Relaxed surfaces of Ti5S8 (C2/m)

Miller indices refer to the conventional cell with roughly a = 11.8 Å, b = 6.8 Å, c = 8.2 Å, beta = 136.0°. A slab's termination, or an adsorbate's site, needn't be the most stable one. Unless it was free, the lattice is the bulk crystal's, which may come from another functional.

A (110) slab (32 S and 20 Ti atoms), relaxed in r2SCAN:
52
Lattice="6.7172 0 0 -3.3128 13.3029 0 0 0 23.0952" pbc="T T F"
S 1.383 1.343 7.262
S 3.085 7.994 7.262
S 2.164 4.773 7.352
S 3.867 11.424 7.352
S 4.569 0.615 7.779
S 5.369 3.864 7.791
Ti 4.208 5.937 7.836
S -0.446 7.266 7.779
S 0.354 10.515 7.791
Ti -0.807 12.588 7.836
Ti 3.294 2.727 7.936
Ti -1.721 9.378 7.936
Ti 0.026 0.019 8.799
Ti 1.728 6.671 8.799
S 2.981 2.773 10.148
S 3.814 6.094 10.088
S -2.034 9.424 10.148
S -1.201 12.746 10.088
Ti 4.283 0.708 10.292
Ti 5.133 3.941 10.285
Ti -0.732 7.359 10.292
Ti 0.118 10.593 10.285
S -0.31 1.878 10.409
S 0.488 5.237 10.426
S 1.392 8.529 10.409
S 2.19 11.888 10.426
S 3.836 0.78 12.686
S 4.74 4.073 12.669
S -1.179 7.432 12.686
S -0.275 10.724 12.669
Ti 5.959 1.95 12.804
Ti 0.094 5.368 12.81
Ti 0.944 8.602 12.804
Ti 1.797 12.02 12.81
S 2.247 6.537 12.947
S -2.768 13.188 12.947
S 1.413 3.215 13.007
S 3.115 9.867 13.007
Ti 3.499 2.639 14.296
Ti -1.516 9.29 14.296
Ti 1.934 6.583 15.16
Ti -3.081 13.234 15.16
S 5.674 2.043 15.316
Ti 1.02 3.373 15.259
S -0.141 5.446 15.304
S 0.659 8.695 15.316
Ti 2.722 10.024 15.259
S 1.561 12.097 15.304
S 3.063 4.537 15.743
S -1.952 11.188 15.743
S 2.143 1.315 15.833
S 3.845 7.967 15.833

A (10-1) slab (48 S and 30 Ti atoms, net moment 3.2 μB), relaxed in r2SCAN:
78
Lattice="6.882 0 0 0 16.4642 0 0 0 27.8859" pbc="T T F"
S 1.674 7.855 7.356
S 5.208 7.855 7.356
Ti 3.441 6.329 7.931
S 1.767 4.581 7.98
S 5.115 4.581 7.98
Ti 0 6.265 8.049
S 3.441 14.975 9.347
S 0 1.71 9.381
S 0 10.193 9.369
S 3.441 10.205 9.41
S 3.441 1.729 9.451
Ti 3.441 4.21 9.714
Ti 1.639 8.502 9.735
Ti 5.243 8.502 9.735
S 0 14.915 9.826
Ti 3.441 12.625 9.914
Ti 1.61 0.092 9.973
Ti 5.272 0.092 9.973
S 3.441 6.723 10.175
S 0 6.756 10.232
S 1.735 3.962 11.497
S 5.147 3.962 11.497
S 1.737 12.262 11.513
S 5.145 12.262 11.513
Ti 0 2.205 11.794
Ti 0 10.512 11.781
Ti 3.441 2.301 11.91
Ti 3.441 10.528 11.92
S 1.712 8.792 12.163
S 5.17 8.792 12.163
S 1.732 0.471 12.257
S 5.15 0.471 12.257
S 0 6.049 13.648
S 3.441 6.076 13.608
S 3.441 14.309 13.612
S 0 14.267 13.675
Ti 1.813 4.361 13.943
Ti 5.069 4.361 13.943
Ti 0 8.489 13.878
Ti 1.818 12.593 13.943
Ti 5.064 12.593 13.943
Ti 0 0.233 14.008
S 0 2.673 14.238
S 0 10.919 14.21
S 3.441 2.647 14.278
S 3.441 10.877 14.274
S 1.732 8.251 15.629
S 5.15 8.251 15.629
S 1.712 16.394 15.723
S 5.17 16.394 15.723
Ti 3.441 6.422 15.976
Ti 3.441 14.658 15.966
Ti 0 6.518 16.092
Ti 0 14.675 16.105
S 1.735 4.76 16.389
S 5.147 4.76 16.389
S 1.737 12.924 16.373
S 5.145 12.924 16.373
S 0 1.966 17.654
S 3.441 1.999 17.711
Ti 1.61 8.631 17.913
Ti 5.272 8.631 17.913
Ti 3.441 12.562 17.972
S 0 10.272 18.06
Ti 1.639 0.221 18.15
Ti 5.243 0.221 18.15
Ti 3.441 4.512 18.172
S 3.441 6.993 18.435
S 0 7.012 18.505
S 3.441 10.212 18.539
S 0 14.993 18.517
S 3.441 14.982 18.476
Ti 0 2.457 19.837
S 1.767 4.142 19.906
S 5.115 4.142 19.906
Ti 3.441 2.394 19.955
S 1.674 0.868 20.53
S 5.208 0.868 20.53

A (60-5) slab (64 S and 40 Ti atoms, net moment 3.4 μB), relaxed in r2SCAN with the first 39 atoms held:
104
Lattice="6.882 0 0 -3.441 20.8769 0 0 0 27.1162" pbc="T T F"
Ti 0 17.054 11.445
Ti 0 6.646 11.501
S -1.714 15.319 11.497
S 1.714 15.319 11.497
S -1.727 18.851 11.506
S 1.727 18.851 11.506
Ti 3.441 17.116 11.558
S 3.441 8.94 12.319
S 0 8.977 12.275
Ti 1.82 10.68 12.322
Ti 5.062 10.68 12.322
S 3.441 12.42 12.325
S 0 12.382 12.369
S 1.727 2.509 13.139
S 5.155 2.509 13.139
Ti 3.441 4.244 13.086
S 1.714 6.041 13.147
S 5.168 6.041 13.147
Ti 0 14.713 13.143
Ti 0 4.305 13.2
S 0 17.044 13.917
S 3.441 17.006 13.961
Ti -1.82 18.747 13.964
Ti 1.82 18.747 13.964
S 0 20.449 14.011
S 3.441 20.487 13.967
Ti 3.441 12.311 14.728
Ti 3.441 1.903 14.785
S -1.727 10.576 14.78
S 1.727 10.576 14.78
Ti 0 12.372 14.841
S -1.714 14.107 14.789
S 1.714 14.107 14.789
S 0 4.196 15.603
S 3.441 4.234 15.558
Ti 1.621 5.936 15.605
Ti 5.261 5.936 15.605
S 0 7.677 15.608
S 3.441 7.639 15.653
S 3.441 6.362 6.577
S 0 6.004 7.048
S 0 9.273 7.364
S 3.441 9.402 7.43
Ti 1.652 7.529 7.488
Ti 5.23 7.529 7.488
S 1.776 2.558 8.235
S 5.106 2.558 8.235
S 3.441 14.007 8.212
S -1.775 20.112 8.155
S 1.775 20.112 8.155
Ti 3.441 11.602 8.431
Ti 0 0.975 8.475
Ti 3.441 0.843 8.563
S 0 13.812 8.705
S 0 17.102 8.959
S 3.441 17.084 9.028
Ti -1.605 15.395 9.18
Ti 1.605 15.395 9.18
S 1.718 7.322 9.818
S 5.164 7.322 9.818
Ti 3.441 19.427 9.805
Ti 0 9.156 9.859
S -1.726 10.882 9.891
S 1.726 10.882 9.891
Ti 3.441 9.133 9.958
Ti 1.821 2.664 10.699
Ti 5.061 2.664 10.699
S 0 4.335 10.708
S 3.441 4.392 10.67
S 3.441 0.85 10.806
S 0 0.872 10.759
S 1.698 1.324 16.383
S 5.184 1.324 16.383
S -1.736 18.651 16.438
S 1.736 18.651 16.438
Ti 3.441 20.356 16.359
Ti 3.441 9.991 16.502
Ti 0 20.429 16.512
S 0 15.777 17.119
S 3.441 12.316 17.233
Ti -1.621 13.967 17.23
Ti 1.621 13.967 17.23
S 3.441 15.76 17.179
S 0 12.238 17.259
Ti 0 7.65 17.847
Ti 0 4.463 17.884
Ti 3.441 7.579 17.929
Ti 3.441 18.077 18.146
S 1.738 5.911 18.181
S 5.144 5.911 18.181
S 1.768 9.28 18.15
S 5.114 9.28 18.15
Ti 1.855 1.216 18.689
Ti 5.027 1.216 18.689
S 3.441 20.432 18.898
S 0 20.373 18.959
S 3.441 2.812 19.196
S 0 2.715 19.435
Ti 0 15.78 19.364
Ti 3.441 15.662 19.467
S -1.665 14.069 19.699
S 1.665 14.069 19.699
S -1.773 17.39 19.788
S 1.773 17.39 19.788

A (001) slab (32 S and 20 Ti atoms, net moment 1.6 μB), relaxed in r2SCAN:
52
Lattice="6.882 0 0 0 11.8826 0 0 0 26.2371" pbc="T T F"
Ti 0 0.001 7.781
S 1.766 1.092 8.72
S 5.117 1.092 8.72
S 0 4.026 8.791
S 1.73 6.948 8.796
S 5.152 6.948 8.796
S 0 9.873 8.811
S 3.441 9.914 8.787
S 3.441 4.02 8.866
Ti 1.659 3.094 10.24
Ti 5.223 3.094 10.24
Ti 0 5.997 10.23
Ti 3.441 5.983 10.216
Ti 1.837 8.835 10.215
Ti 5.045 8.835 10.215
Ti 3.441 11.844 10.239
Ti 0 0.181 10.287
S 3.441 2.008 11.613
S 0 2.114 11.664
S 1.717 5.007 11.712
S 5.165 5.007 11.712
S 3.441 7.931 11.678
S 0 7.992 11.669
S 1.725 10.927 11.651
S 5.157 10.927 11.651
Ti 3.441 0.052 13.096
Ti 0 6.026 13.141
S 1.724 1.071 14.525
S 5.158 1.071 14.525
S 3.441 3.964 14.573
S 0 4.07 14.624
S 1.716 7.033 14.586
S 5.166 7.033 14.586
S 0 10.029 14.559
S 3.441 9.969 14.569
Ti 0 0.096 16.021
Ti 3.441 0.081 16.008
Ti 1.782 2.984 15.998
Ti 5.1 2.984 15.998
Ti 3.441 5.897 15.95
Ti 0 6.116 15.998
Ti 1.604 9.126 16.022
Ti 5.278 9.126 16.022
S 0 2.058 17.371
S 3.441 2.052 17.446
S 0 8.046 17.45
S 3.441 8.088 17.426
S 1.711 11.013 17.441
S 5.171 11.013 17.441
S 1.676 4.986 17.517
S 5.207 4.986 17.517
Ti 3.441 6.077 18.456

A (112) slab (80 S and 50 Ti atoms, net moment 3.2 μB), relaxed in r2SCAN:
130
Lattice="13.7317 0 0 5.168 15.9987 0 0 0 27.5836" pbc="T T F"
Ti 13.709 0.306 7.701
S 13.81 2.599 7.92
S 3.431 2.537 8.019
S 6.932 2.475 8.037
S 10.264 2.507 8.007
S 6.953 15.594 8.917
S 13.772 15.592 9.011
S 17.165 15.599 9.023
S 10.367 15.647 9.062
Ti 5.199 3.679 9.156
Ti 11.959 3.733 9.151
Ti 8.587 3.664 9.29
Ti 1.826 3.766 9.301
S 6.854 5.295 9.828
S 13.691 5.281 9.766
S 3.525 5.298 9.903
S 10.351 5.286 9.895
Ti 8.617 10.576 9.899
Ti 3.476 1.029 10.01
Ti 6.938 0.969 10.029
Ti 10.21 1.028 10.008
S 8.664 12.851 9.999
Ti 13.855 1.119 10.068
S 5.192 12.828 10.091
S 12.102 12.828 10.096
S 15.496 12.809 10.111
S 8.592 2.412 11.147
S 1.82 2.47 11.126
S 5.196 2.472 11.113
S 12.036 2.484 11.08
S 10.439 10.013 11.143
Ti 17.194 14.169 11.1
Ti 6.862 14.295 11.058
Ti 10.457 14.267 11.074
Ti 13.806 14.268 11.077
S 6.879 10.044 11.242
S 3.465 10.06 11.206
S 13.804 10.077 11.282
Ti 5.216 4.918 11.618
Ti 12.065 4.924 11.607
S 8.644 15.69 12.04
Ti 15.507 11.523 12.136
Ti 5.036 11.577 12.123
Ti 12.116 11.59 12.143
S 5.199 15.702 12.077
S 12.089 15.721 12.114
S 15.524 15.726 12.079
S 8.66 7.284 12.236
Ti 8.759 11.579 12.202
S 5.216 7.288 12.255
S 12.107 7.277 12.256
S 15.509 7.282 12.28
S 17.179 12.949 13.149
S 6.916 12.959 13.101
S 10.432 12.988 13.117
S 13.801 12.974 13.179
S 6.936 4.511 13.348
S 13.818 4.495 13.307
Ti 6.989 8.595 13.332
Ti 3.444 8.736 13.262
Ti 10.345 8.655 13.285
Ti 13.847 8.674 13.268
S 3.533 4.522 13.384
S 10.387 4.507 13.389
Ti 6.936 15.321 13.773
Ti 13.833 15.345 13.811
S 12.068 10.146 14.2
S 5.214 10.161 14.195
S 8.665 10.156 14.235
Ti 12.158 5.932 14.321
Ti 5.256 6.013 14.298
Ti 15.486 5.993 14.315
Ti 8.612 6.073 14.252
S 15.515 10.173 14.276
S 1.8 1.694 14.404
S 12.154 1.719 14.435
S 5.169 1.68 14.466
S 8.685 1.709 14.483
S 3.494 7.391 15.327
S 6.941 7.384 15.348
S 10.385 7.38 15.329
S 13.824 7.385 15.303
Ti 3.486 3.078 15.44
Ti 6.843 3.089 15.382
Ti 13.826 3.145 15.447
Ti 10.566 3.091 15.46
S 5.245 14.94 15.504
S 8.681 14.945 15.47
S 12.125 14.976 15.544
S 15.571 14.964 15.507
Ti 3.536 9.743 15.977
Ti 10.386 9.749 15.966
S 1.797 4.591 16.301
S 8.722 4.624 16.342
S 12.136 4.608 16.377
S 5.162 4.654 16.44
S 7.009 12.256 16.437
Ti 1.796 0.399 16.507
Ti 5.144 0.401 16.509
Ti 8.739 0.373 16.525
Ti 12.139 0.499 16.484
S 10.405 12.196 16.471
S 13.781 12.198 16.458
S 17.297 12.184 16.503
S 3.5 1.84 17.487
S 10.41 1.84 17.492
S 13.837 1.859 17.473
Ti 15.478 13.549 17.516
S 6.938 1.817 17.585
Ti 5.392 13.64 17.576
Ti 12.126 13.639 17.573
Ti 8.663 13.699 17.555
Ti 6.984 4.092 17.685
S 5.25 9.382 17.689
S 12.076 9.37 17.681
S 8.747 9.373 17.755
S 15.643 9.387 17.818
Ti 13.775 10.902 18.283
Ti 7.015 11.003 18.294
Ti 3.643 10.935 18.433
Ti 10.403 10.989 18.428
S 10.403 15.02 18.521
S 6.998 15.075 18.572
S 17.336 15.067 18.561
S 13.817 15.073 18.667
S 8.67 12.193 19.547
S 12.17 12.131 19.564
S 5.338 12.16 19.576
S 15.523 12.069 19.664
Ti 15.624 14.362 19.883

A (111) slab (64 S and 40 Ti atoms, net moment 6.1 μB), relaxed in r2SCAN:
104
Lattice="11.8257 0 0 -5.8868 12.381 0 0 0 27.5877" pbc="T T F"
S 9.484 1.215 7.409
S -0.865 4.222 7.505
S 0.691 7.347 7.525
S 2.117 10.365 7.479
Ti 11.518 0.149 7.644
Ti 7.45 0.127 8.36
Ti -1.328 6.401 8.386
Ti 8.953 3.418 8.515
Ti 0.132 9.461 8.504
S 6.726 2.405 8.652
S -2.151 8.636 8.725
S 8.216 5.64 8.795
S -0.641 11.788 8.77
S 0.862 1.569 9.003
S 2.257 4.671 9.107
S 3.782 7.716 9.051
S 5.252 10.805 9.084
Ti 3.028 9.865 9.74
Ti 10.423 0.787 9.807
Ti 0.122 3.803 9.765
Ti 1.666 6.888 9.762
Ti 5.991 0.957 10.516
S -0.61 6.059 10.546
S 2.34 12.217 10.505
S 9.751 2.992 10.56
Ti -2.851 7.161 10.559
S 0.906 9.091 10.575
S 3.805 2.034 10.653
S 5.292 5.117 10.678
S 6.773 8.22 10.684
S -3.57 11.307 10.698
Ti 4.564 7.321 11.344
Ti 1.611 1.136 11.362
Ti 3.145 4.297 11.354
Ti 6.134 10.471 11.414
S 0.917 3.419 12.027
S 3.885 9.606 12.021
S 11.248 0.318 12.071
S 2.371 6.517 12.063
S 6.802 2.493 12.281
S -2.053 8.688 12.321
S 8.261 5.628 12.373
S -0.593 11.813 12.356
Ti 4.591 1.727 12.936
Ti 5.986 4.735 12.909
Ti -2.856 10.931 12.924
Ti 7.556 7.902 12.966
S 3.884 3.914 13.623
S 2.389 0.812 13.65
S 5.351 6.986 13.655
S 6.859 10.103 13.651
Ti 0.188 1.891 13.795
Ti 3.16 8.074 13.793
S 9.823 2.979 13.933
S 0.959 9.153 13.938
S 2.428 12.243 13.937
S -0.536 6.051 13.965
Ti 7.618 2.064 14.622
Ti 9.189 5.231 14.679
Ti -1.243 8.238 14.652
Ti 0.318 11.415 14.663
S 6.913 4.337 15.214
S -1.945 10.534 15.231
S 5.401 1.277 15.267
S -3.453 7.472 15.306
S 0.977 3.448 15.524
S 3.926 9.647 15.517
S 11.289 0.36 15.567
S 2.431 6.546 15.561
Ti -1.216 2.645 16.243
Ti 0.204 5.668 16.234
Ti 1.737 8.829 16.225
Ti 3.153 11.876 16.174
S 8.401 1.745 16.903
S -1.944 4.848 16.91
S -0.456 7.931 16.935
S 1.032 11.039 16.889
S 2.443 0.875 17.013
Ti 6.199 2.805 17.029
S 3.958 3.907 17.042
S 5.423 6.973 17.028
Ti -2.643 9.009 17.072
S 6.947 10.129 17.083
Ti 0.32 0.1 17.848
Ti 1.683 3.078 17.826
Ti 3.226 6.163 17.823
Ti 4.751 9.179 17.781
S -0.434 2.25 18.537
S 1.092 5.294 18.481
S 4.036 11.541 18.504
S 2.487 8.396 18.585
S 6.959 4.325 18.793
S -1.897 10.559 18.817
S 5.499 1.329 18.863
S -3.378 7.56 18.935
Ti 3.216 0.504 19.084
Ti 6.221 6.547 19.072
Ti 4.676 3.564 19.201
Ti -4.102 9.838 19.228
Ti 3.657 9.816 19.944
S 2.657 2.618 20.063
S 4.214 5.744 20.083
S -4.655 11.981 20.108
S 5.69 8.75 20.179

A (001) slab (32 S and 20 Ti atoms), relaxed in r2SCAN with the first 26 atoms held:
52
Lattice="6.882 0 0 0 11.8826 0 0 0 24.8142" pbc="T T F"
S 0 1.945 10.196
S 3.441 7.886 10.196
S 3.441 1.961 10.252
S 1.727 4.916 10.273
S 5.155 4.916 10.273
S 0 7.902 10.252
S 1.714 10.857 10.273
S 5.168 10.857 10.273
Ti 0 0 11.696
Ti 3.441 5.941 11.696
S 1.714 1.025 13.119
S 5.168 1.025 13.119
S 0 3.981 13.139
S 1.727 6.967 13.119
S 5.155 6.967 13.119
S 3.441 9.922 13.139
S 3.441 3.996 13.195
S 0 9.938 13.195
Ti 0 0.098 14.586
Ti 1.621 3.005 14.58
Ti 5.261 3.005 14.58
Ti 0 5.911 14.574
Ti 3.441 6.04 14.586
Ti 1.82 8.946 14.58
Ti 5.062 8.946 14.58
Ti 3.441 11.853 14.574
S 1.732 0.953 7.387
S 5.15 0.953 7.387
S 3.441 3.923 7.37
S 1.709 6.895 7.387
S 5.173 6.895 7.387
S 0 9.864 7.37
S 0 3.935 7.491
S 3.441 9.876 7.491
Ti 3.441 0.031 8.797
Ti 1.784 2.908 8.767
Ti 5.098 2.908 8.767
Ti 3.441 5.899 8.798
Ti 0 5.972 8.797
Ti 1.657 8.849 8.767
Ti 5.225 8.849 8.767
Ti 0 11.841 8.798
S 0 2.016 16.058
S 3.441 2.081 16.05
S 1.773 4.954 16.114
S 5.109 4.954 16.114
S 0 8.023 16.05
S 3.441 7.957 16.058
S 1.668 10.896 16.114
S 5.214 10.896 16.114
Ti 3.441 0.072 17.082
Ti 0 6.013 17.082

A (20-3) slab (64 S and 40 Ti atoms), relaxed in r2SCAN:
104
Lattice="13.5901 0 0 3.4851 13.3155 0 0 0 25.1273" pbc="T T F"
Ti 13.327 0.068 7.729
S 11.098 0.651 7.776
S 12.033 3.98 7.812
S 13.769 10.606 7.815
S 12.924 7.288 7.863
S 5.11 0.429 8.242
S 5.989 3.774 8.242
S 6.866 7.103 8.241
S 7.729 10.419 8.242
Ti 10.316 2.753 8.883
Ti 11.21 5.978 8.88
Ti 12.071 9.27 8.881
Ti 12.87 12.515 8.885
S 8.307 1.381 9.054
S 0.772 1.617 9.057
S 1.612 4.917 9.078
S 2.48 8.237 9.08
S 3.364 11.527 9.059
S 10.039 8.043 9.236
S 9.168 4.746 9.28
S 10.893 11.342 9.287
Ti 5.998 1.987 9.646
Ti 6.815 5.339 9.663
Ti 7.7 8.653 9.683
Ti 8.556 11.976 9.67
Ti 13.289 3.715 9.944
Ti 14.27 6.934 9.937
Ti 12.405 0.309 10.034
Ti 14.996 10.221 9.95
S 4.56 5.922 10.442
S 6.298 12.575 10.449
S 3.693 2.591 10.459
S 5.416 9.251 10.467
S 11.364 2.37 10.888
S 12.279 5.746 10.903
S 13.116 8.948 10.903
S 13.973 12.338 10.89
Ti 2.64 4.669 11.247
Ti 1.793 1.277 11.307
Ti 3.487 7.942 11.255
Ti 4.414 11.335 11.313
S 5.897 0.236 11.612
S 6.772 3.558 11.609
S 7.641 6.894 11.623
S 8.505 10.219 11.626
S 13.545 0.017 12.15
S 14.393 3.343 12.138
S 15.251 6.672 12.107
S 16.133 10.007 12.143
Ti 4.851 2.289 12.56
Ti 12.087 3.991 12.559
Ti 5.715 5.618 12.562
Ti 6.586 8.943 12.56
Ti 13.805 10.571 12.563
Ti 7.452 12.274 12.561
S 8.863 1.23 12.972
S 9.76 4.556 12.979
S 10.64 7.891 13.015
S 11.5 11.219 12.984
S 2.921 1.011 13.51
S 3.796 4.343 13.496
S 4.661 7.667 13.499
S 5.531 11.004 13.513
Ti 7.889 3.227 13.809
Ti 10.51 13.285 13.815
Ti 8.815 6.62 13.868
Ti 9.663 9.893 13.876
S 11.919 2.224 14.232
S 12.777 5.613 14.22
S 13.614 8.817 14.219
S 14.528 12.193 14.233
S 6.005 1.987 14.672
S 6.885 5.311 14.654
S 7.742 8.64 14.68
S 8.609 11.972 14.663
Ti 10.002 0.938 15.087
Ti 10.896 4.341 15.172
Ti 11.623 7.628 15.184
Ti 12.603 10.847 15.178
Ti 4.602 5.909 15.439
Ti 3.746 2.586 15.452
Ti 5.487 9.223 15.46
Ti 6.304 12.575 15.477
S 1.409 3.219 15.835
S 3.134 9.817 15.842
S 2.263 6.52 15.887
S 9.822 6.325 16.042
S 10.69 9.645 16.044
S 8.938 3.036 16.063
S 11.53 12.946 16.066
S 3.996 13.181 16.072
Ti 13.021 2.046 16.237
Ti 13.822 5.292 16.242
Ti 14.682 8.585 16.243
Ti 15.577 11.81 16.239
S 3.708 0.818 16.88
S 4.574 4.143 16.881
S 5.435 7.459 16.881
S 6.312 10.788 16.881
S 11.309 0.596 17.345
S 12.123 3.956 17.308
S 12.969 7.275 17.259
S 13.859 10.583 17.311
Ti 9.079 1.179 17.393
